Relaxed structures: Pm-3m NdZn(110) on Pm-3m AuZn(110)

3 cells of NdZn(110) on 4 of AuZn(110), with [1-11] along [001]; the film is strained by −0.7% and −0.7% in the plane and +0.9% along its normal. The learned potential PET-MAD placed the film on the substrate, for up to three pairs of terminations. DFT then relaxed up to 6 Å on each side of the interface, with the rest of the substrate held and the rest of the film rigid, and the same atoms of each slab alone.

The interface (24 Au, 15 Nd and 39 Zn atoms), relaxed in r2SCAN+rVV10:
78
Lattice="6.2797 0 0 0 8.8809 0 0 0 38.4" pbc="T T F"
Zn 1.567 4.438 6.901
Zn 4.707 4.438 6.901
Zn 1.567 8.879 6.901
Zn 4.707 8.879 6.901
Au 3.136 2.216 6.99
Au 6.276 2.216 6.99
Au 3.136 6.657 6.99
Au 6.276 6.657 6.99
Zn 1.567 2.22 9.173
Zn 4.707 2.22 9.173
Au 0 4.438 9.207
Au 3.139 4.438 9.207
Zn 1.567 6.661 9.173
Zn 4.707 6.661 9.173
Au 0 8.879 9.207
Au 3.139 8.879 9.207
Zn 1.57 0 11.391
Zn 4.71 0 11.391
Au 0 2.22 11.391
Au 3.14 2.22 11.391
Zn 1.57 4.44 11.391
Zn 4.71 4.44 11.391
Au 0 6.661 11.391
Au 3.14 6.661 11.391
Au 0 0.017 13.555
Au 3.134 0.034 13.586
Zn 1.539 2.261 13.572
Zn 4.728 2.266 13.596
Au 0.007 4.521 13.622
Au 3.127 4.454 13.588
Zn 1.593 6.695 13.635
Zn 4.686 6.691 13.641
Zn 1.504 0.036 15.793
Zn 4.753 0.051 15.752
Au 0.012 2.288 15.815
Au 3.088 2.251 15.755
Zn 4.662 4.488 15.81
Zn 1.613 4.5 15.884
Au 0.021 6.654 15.878
Au 3.14 6.766 15.911
Au 3.125 0.143 17.948
Zn 4.617 2.291 17.934
Au 6.237 0.013 18.064
Zn 1.526 2.288 18.077
Au 6.232 4.381 18.104
Au 3.164 4.557 18.141
Zn 4.798 6.668 18.088
Zn 1.578 6.704 18.159
Zn 2.935 1.938 20.167
Zn 4.716 4.732 20.343
Zn 0.181 7.346 20.27
Nd 5.982 1.651 20.619
Nd 3.367 7.704 20.614
Nd 1.547 4.627 20.722
Nd 3.696 3.132 23.062
Nd 5.682 6.143 23.063
Nd 1.523 0.216 23.185
Zn 4.675 0.195 23.253
Zn 0.522 3.168 23.326
Zn 2.58 6.122 23.316
Zn 2.576 1.693 25.757
Nd 5.716 1.693 25.757
Nd 1.53 4.653 25.757
Zn 4.67 4.653 25.757
Zn 0.483 7.613 25.757
Nd 3.623 7.613 25.757
Nd 1.53 0.202 28.346
Nd 3.624 3.162 28.346
Nd 5.717 6.122 28.346
Zn 4.676 0.211 28.703
Zn 0.49 3.172 28.703
Zn 2.583 6.132 28.703
Zn 2.6 1.678 30.906
Zn 4.694 4.639 30.906
Zn 0.507 7.599 30.906
Nd 5.737 1.679 31.26
Nd 1.551 4.639 31.26
Nd 3.644 7.6 31.26

The strained slab of Pm-3m NdZn(110) alone (15 Nd and 15 Zn atoms), relaxed in r2SCAN+rVV10:
30
Lattice="6.2797 0 0 0 8.8809 0 0 0 24" pbc="T T F"
Nd 5.635 1.653 6.793
Nd 1.455 4.613 6.793
Nd 3.543 7.573 6.792
Zn 2.496 1.651 6.985
Zn 4.595 4.616 6.985
Zn 0.404 7.573 6.983
Zn 4.578 0.177 9.257
Zn 0.398 3.14 9.256
Zn 2.493 6.1 9.258
Nd 1.441 0.179 9.457
Nd 3.539 3.139 9.457
Nd 5.633 6.1 9.458
Zn 2.488 1.661 11.979
Nd 5.628 1.661 11.979
Nd 1.442 4.621 11.979
Zn 4.581 4.621 11.979
Zn 0.395 7.582 11.979
Nd 3.535 7.582 11.979
Nd 1.442 0.17 14.568
Nd 3.535 3.13 14.568
Nd 5.628 6.091 14.568
Zn 4.588 0.18 14.925
Zn 0.402 3.14 14.925
Zn 2.495 6.1 14.925
Zn 2.512 1.647 17.128
Zn 4.605 4.607 17.128
Zn 0.419 7.567 17.128
Nd 5.649 1.647 17.482
Nd 1.463 4.608 17.482
Nd 3.556 7.568 17.482
